Relaxed crystal structures

HfMn6GaSn5 (P-6m2), relaxed in r2SCAN:
{"group": "P-6m2", "cell": {"a": 5.484, "c": 8.979}, "sites": [["Hf", "1a", 0, 0, 0], ["Mn", "6n", 0.4968, 0.5032, 0.2392], ["Ga", "1c", "1/3", "2/3", 0], ["Sn", "1d", "1/3", "2/3", 0.5], ["Sn", "1e", "2/3", "1/3", 0], ["Sn", "1f", "2/3", "1/3", 0.5], ["Sn", "2g", 0, 0, 0.3291]]}

Co5Ga8 (I41/a), relaxed in r2SCAN:
{"group": "I4_1/a", "origin": 1, "cell": {"a": 5.588, "c": 22.3}, "sites": [["Co", "4a", 0, 0, 0], ["Co", "8e", 0, 0, 0.1971], ["Co", "8e", 0, 0, 0.3973], ["Ga", "16f", 0.3429, 0.2264, 0.0319], ["Ga", "16f", 0.1887, 0.3318, 0.1561]]}

MnRu4Ga2Ge6 (I4122), relaxed in r2SCAN:
{"group": "I4_122", "cell": {"a": 5.785, "c": 23.278}, "sites": [["Mn", "4a", 0, 0, 0], ["Ru", "8c", 0, 0, 0.2025], ["Ru", "8c", 0, 0, 0.3996], ["Ga", "8d", 0.3335, 0.3335, 0], ["Ge", "8f", 0.1508, 0.25, 0.125], ["Ge", "16g", 0.1553, 0.6967, 0.9408]]}

MnIr4Ga6Ge2 (I4122), relaxed in r2SCAN:
{"group": "I4_122", "cell": {"a": 5.829, "c": 23.462}, "sites": [["Mn", "4a", 0, 0, 0], ["Ir", "8c", 0, 0, 0.2035], ["Ir", "8c", 0, 0, 0.4017], ["Ga", "8d", 0.3353, 0.3353, 0], ["Ge", "8f", 0.1552, 0.25, 0.125], ["Ga", "16g", 0.1518, 0.698, 0.9396]]}

OsIr4Ga6Ge2 (I4122), relaxed in r2SCAN:
{"group": "I4_122", "cell": {"a": 5.809, "c": 23.556}, "sites": [["Os", "4a", 0, 0, 0], ["Ir", "8c", 0, 0, 0.2002], ["Ir", "8c", 0, 0, 0.4018], ["Ga", "8d", 0.3277, 0.3277, 0], ["Ge", "8f", 0.1529, 0.25, 0.125], ["Ga", "16g", 0.15, 0.7, 0.9392]]}

Cr2Rh4Ga7 (R-3m), relaxed in r2SCAN:
{"group": "R-3m", "cell": {"a": 4.235, "c": 36.345}, "sites": [["Cr", "6c", 0, 0, 0.4267], ["Rh", "6c", 0, 0, 0.1413], ["Rh", "6c", 0, 0, 0.2829], ["Ga", "6c", 0, 0, 0.0642], ["Ga", "6c", 0, 0, 0.213], ["Ga", "6c", 0, 0, 0.3525], ["Ga", "3b", 0, 0, 0.5]]}

Cr2Co4Ga7 (R-3m), relaxed in r2SCAN:
{"group": "R-3m", "cell": {"a": 4.095, "c": 35.203}, "sites": [["Cr", "6c", 0, 0, 0.4249], ["Co", "6c", 0, 0, 0.1417], ["Co", "6c", 0, 0, 0.2821], ["Ga", "6c", 0, 0, 0.0634], ["Ga", "6c", 0, 0, 0.2118], ["Ga", "6c", 0, 0, 0.3514], ["Ga", "3b", 0, 0, 0.5]]}

Cr2Rh4Ga2Al5 (R-3m), relaxed in r2SCAN:
{"group": "R-3m", "cell": {"a": 4.225, "c": 36.096}, "sites": [["Cr", "6c", 0, 0, 0.4268], ["Rh", "6c", 0, 0, 0.1415], ["Rh", "6c", 0, 0, 0.2826], ["Al", "6c", 0, 0, 0.0655], ["Al", "6c", 0, 0, 0.2125], ["Ga", "6c", 0, 0, 0.3532], ["Al", "3b", 0, 0, 0.5]]}

Cr2Co2Rh2Ga7 (R-3m), relaxed in r2SCAN:
{"group": "R-3m", "cell": {"a": 4.157, "c": 35.685}, "sites": [["Cr", "6c", 0, 0, 0.424], ["Rh", "6c", 0, 0, 0.141], ["Co", "6c", 0, 0, 0.2833], ["Ga", "6c", 0, 0, 0.0612], ["Ga", "6c", 0, 0, 0.2153], ["Ga", "6c", 0, 0, 0.3515], ["Ga", "3b", 0, 0, 0.5]]}
